Relaxed structures: Sr0.5Pb0.5HfO3/PbZrO3 on PrScO3(001)

Each layer is strained to the substrate's lattice, and an alloy is one ordered cell. In a superlattice, the layers' middles were held while the interfaces relaxed.

Bulk PbZrO3, strained in its (001) plane, started from a⁻a⁻c⁻ tilts (PbZrO3), relaxed in r2SCAN:
{"group": "C2/c", "cell": {"a": 10.186, "b": 5.708, "c": 5.708, "beta": 123.66}, "sites": [["O", "4e", 0, 0.292, 0.75], ["O", "8f", 0.2351, 0.0564, 0.6791], ["Pb", "4e", 0, 0.2625, 0.25], ["Zr", "4c", 0.25, 0.25, 0]]}

A superlattice of the two layers (13 Hf, 72 O, 17 Pb, 7 Sr and 11 Zr atoms), relaxed in r2SCAN:
120
Lattice="5.708 0 0 0 5.708 0 0 0 50.2255" pbc="T T T"
Hf 2.853 2.868 0.013
Zr 5.703 5.703 0.001
O 3.989 1.139 0.194
O 4.562 3.986 0.257
O 0.328 0.064 2.121
Pb 0.01 2.767 2.134
O 2.532 2.835 2.108
Pb 2.839 5.671 2.091
O 3.987 1.131 4.001
O 4.58 3.982 3.992
Zr 0.002 0.002 4.227
Zr 2.853 2.86 4.222
O 1.138 1.714 4.465
O 1.715 4.563 4.451
Pb 2.876 0.115 6.338
O 3.191 2.795 6.338
Pb 5.691 2.958 6.343
O 5.37 5.659 6.341
O 1.138 1.715 8.221
O 1.716 4.569 8.221
Zr 0 0 8.454
Zr 2.854 2.854 8.454
O 3.992 1.139 8.686
O 4.57 3.993 8.686
O 0.337 0.049 10.567
Pb 0.018 2.752 10.567
O 2.517 2.903 10.567
Pb 2.836 5.606 10.567
O 3.992 1.139 12.447
O 4.57 3.993 12.447
Zr 0 0 12.68
Zr 2.854 2.854 12.68
O 1.138 1.715 12.913
O 1.716 4.569 12.913
Pb 2.872 0.102 14.794
O 3.191 2.805 14.794
Pb 5.69 2.956 14.794
O 5.371 5.659 14.794
O 1.14 1.711 16.668
O 1.713 4.561 16.686
Zr 0.001 0.003 16.91
Zr 2.855 2.861 16.909
O 3.987 1.131 17.132
O 4.582 3.982 17.143
O 0.324 0.071 19.024
Pb 0.017 2.768 19.003
O 2.532 2.817 19.023
Pb 2.838 5.693 19.047
O 4.594 3.967 20.896
O 3.974 1.113 20.962
Zr 2.855 2.875 21.138
Zr 5.702 5.706 21.152
O 1.185 1.668 21.436
O 1.721 4.564 21.376
O 3.198 2.817 23.236
Pb 5.689 2.964 23.225
O 5.377 5.621 23.238
Sr 2.823 0.154 23.255
O 1.221 1.638 25.02
O 1.692 4.543 25.116
Hf 0.002 0.005 25.322
Hf 2.852 2.858 25.318
O 4.025 1.172 25.522
O 4.5 4.065 25.616
O 0.329 0.081 27.395
Pb 5.706 2.769 27.391
O 2.52 2.88 27.393
Sr 2.88 5.582 27.393
O 4.503 4.06 29.171
O 4.018 1.167 29.27
Hf 0.001 0.002 29.471
Hf 2.853 2.855 29.47
O 1.692 4.545 29.67
O 1.209 1.648 29.77
Sr 2.828 0.13 31.547
O 3.191 2.833 31.547
Pb 5.704 2.949 31.547
O 5.38 5.621 31.547
O 1.207 1.648 33.324
O 1.691 4.543 33.424
Hf 0 0 33.623
Hf 2.854 2.854 33.623
O 4.017 1.165 33.822
O 4.501 4.06 33.923
O 0.329 0.088 35.699
Pb 0.004 2.759 35.699
O 2.517 2.876 35.699
Sr 2.879 5.578 35.699
O 4.501 4.06 37.474
O 4.017 1.165 37.575
Hf 0 0 37.774
Hf 2.854 2.854 37.774
O 1.691 4.543 37.973
O 1.207 1.648 38.074
Sr 2.829 0.13 39.849
O 3.191 2.832 39.849
Pb 5.704 2.949 39.849
O 5.379 5.62 39.849
O 1.208 1.647 41.625
O 1.691 4.543 41.724
Hf 0 0.001 41.923
Hf 2.853 2.854 41.925
O 4.017 1.166 42.125
O 4.501 4.06 42.224
O 0.329 0.081 43.997
Pb 5.706 2.766 44.002
O 2.518 2.879 44.001
Sr 2.879 5.579 44
O 4.498 4.063 45.777
O 4.023 1.17 45.87
Hf 0.001 0.002 46.068
Hf 2.851 2.855 46.077
O 1.69 4.541 46.277
O 1.217 1.638 46.371
Sr 2.823 0.147 48.137
O 5.375 5.625 48.146
O 3.191 2.816 48.159
Pb 5.693 2.955 48.164
O 1.204 1.656 49.944
O 1.707 4.542 50.003
